Relaxed crystal structures

SrAg6As2 (P4/mmm), relaxed in r2SCAN:
{"group": "P4/mmm", "cell": {"a": 4.268, "c": 9.897}, "sites": [["Sr", "1a", 0, 0, 0], ["Ag", "1b", 0, 0, 0.5], ["Ag", "1d", 0.5, 0.5, 0.5], ["Ag", "4i", 0, 0.5, 0.3032], ["As", "2h", 0.5, 0.5, 0.1367]]}

Ag4Au4As (I4/mmm), relaxed in r2SCAN:
{"group": "I4/mmm", "cell": {"a": 8.638, "c": 4.244}, "sites": [["As", "2a", 0, 0, 0], ["Ag", "8h", 0.3325, 0.3325, 0], ["Au", "8i", 0.3322, 0, 0]]}

Sr3Ag5S6 (P31m), relaxed in r2SCAN:
{"group": "P31m", "cell": {"a": 7.416, "c": 6.895}, "sites": [["Sr", "3c", 0.6729, 0, 0], ["S", "1a", 0, 0, 0.2509], ["S", "2b", "1/3", "2/3", 0.2491], ["S", "3c", 0.3432, 0, 0.7635], ["Ag", "2b", "1/3", "2/3", 0.6302], ["Ag", "3c", 0.3176, 0, 0.3904]]}

Sr4Ag7Se8 (P3m1), relaxed in r2SCAN:
{"group": "P3m1", "cell": {"a": 8.879, "c": 7.172}, "sites": [["Sr", "1b", "1/3", "2/3", 0], ["Sr", "3d", 0.8359, 0.1641, -0.0011], ["Se", "1a", 0, 0, 0.2504], ["Se", "3d", 0.5, 0.5, 0.2471], ["Se", "1c", "2/3", "1/3", 0.7582], ["Se", "3d", 0.1675, 0.8325, 0.7598], ["Ag", "3d", 0.4973, 0.5027, 0.6288], ["Ag", "1c", "2/3", "1/3", 0.3762], ["Ag", "3d", 0.1613, 0.8387, 0.3863]]}

Sr2Ag3Se4 (P-3m1), relaxed in r2SCAN:
{"group": "P-3m1", "cell": {"a": 8.835, "c": 7.117}, "sites": [["Sr", "1a", 0, 0, 0], ["Sr", "3e", 0.5, 0, 0], ["Se", "2d", "1/3", "2/3", 0.7489], ["Se", "6i", 0.1656, 0.8344, 0.2464], ["Ag", "6i", 0.1688, 0.8312, 0.6224]]}

Sr2Ag7Se6 (P-31m), relaxed in r2SCAN:
{"group": "P-31m", "cell": {"a": 7.526, "c": 7.288}, "sites": [["Ag", "1a", 0, 0, 0], ["Sr", "2c", "1/3", "2/3", 0], ["Se", "6k", 0.3212, 0, 0.2379], ["Ag", "6k", 0.3433, 0, 0.6151]]}

Sr4Ag7S8 (P3m1), relaxed in r2SCAN:
{"group": "P3m1", "cell": {"a": 8.565, "c": 6.924}, "sites": [["Sr", "1b", "1/3", "2/3", 0], ["Sr", "3d", 0.8353, 0.1647, -0.0125], ["S", "1a", 0, 0, 0.2338], ["S", "3d", 0.5004, 0.4996, 0.2385], ["S", "1c", "2/3", "1/3", 0.7486], ["S", "3d", 0.1699, 0.8301, 0.7547], ["Ag", "3d", 0.4972, 0.5028, 0.6184], ["Ag", "1c", "2/3", "1/3", 0.3639], ["Ag", "3d", 0.156, 0.844, 0.3843]]}

Sr3Ag9S8 (P-3m1), relaxed in r2SCAN:
{"group": "P-3m1", "cell": {"a": 8.454, "c": 7.02}, "sites": [["Ag", "1a", 0, 0, 0], ["Sr", "3e", 0.5, 0, 0], ["S", "2d", "1/3", "2/3", 0.7541], ["S", "6i", 0.1651, 0.8349, 0.2386], ["Ag", "6i", 0.1645, 0.8355, 0.6238], ["Ag", "2d", "1/3", "2/3", 0.3737]]}

Sr3Ag9S8 (Pc), relaxed in r2SCAN:
{"group": "Pc", "cell": {"a": 7.13, "b": 8.483, "c": 14.755, "beta": 90.8}, "sites": [["Ag", "2a", 0, 0.0143, 0], ["Ag", "2a", 0.0329, 0.382, 0.9805], ["Ag", "2a", 0.3557, 0.2934, 0.8829], ["Ag", "2a", 0.6727, 0.097, 0.8818], ["Ag", "2a", 0.7212, 0.2455, 0.0842], ["Ag", "2a", 0.7556, 0.473, 0.3504], ["Ag", "2a", 0.8113, 0.3331, 0.5424], ["Ag", "2a", 0.9015, 0.1337, 0.2742], ["Ag", "2a", 0.9572, 0.2296, 0.7435], ["Sr", "2a", 0.3461, 0.495, 0.1695], ["Sr", "2a", 0.355, 0.2495, 0.4223], ["Sr", "2a", 0.3716, 0.0064, 0.6751], ["S", "2a", 0.0862, 0.2343, 0.1199], ["S", "2a", 0.1084, 0.4944, 0.3356], ["S", "2a", 0.1263, 0.2442, 0.5892], ["S", "2a", 0.1504, 0.0271, 0.8453], ["S", "2a", 0.5653, 0.4745, 0.9992], ["S", "2a", 0.5908, 0.2549, 0.2552], ["S", "2a", 0.6049, 0.2664, 0.7526], ["S", "2a", 0.6352, 0.046, 0.5214]]}

Sr3Ag9S8 (R3m), relaxed in r2SCAN:
{"group": "R3m", "cell": {"a": 4.255, "c": 84.51}, "sites": [["S", "3a", 0, 0, 0], ["S", "3a", 0, 0, 0.0815], ["S", "3a", 0, 0, 0.1649], ["S", "3a", 0, 0, 0.2485], ["S", "3a", 0, 0, 0.3743], ["S", "3a", 0, 0, 0.4582], ["S", "3a", 0, 0, 0.5417], ["S", "3a", 0, 0, 0.625], ["Ag", "3a", 0, 0, 0.0307], ["Ag", "3a", 0, 0, 0.1131], ["Ag", "3a", 0, 0, 0.1966], ["Ag", "3a", 0, 0, 0.2808], ["Ag", "3a", 0, 0, 0.3336], ["Ag", "3a", 0, 0, 0.4261], ["Ag", "3a", 0, 0, 0.5098], ["Ag", "3a", 0, 0, 0.5936], ["Ag", "3a", 0, 0, 0.9703], ["Sr", "3a", 0, 0, 0.7277], ["Sr", "3a", 0, 0, 0.8114], ["Sr", "3a", 0, 0, 0.895]]}
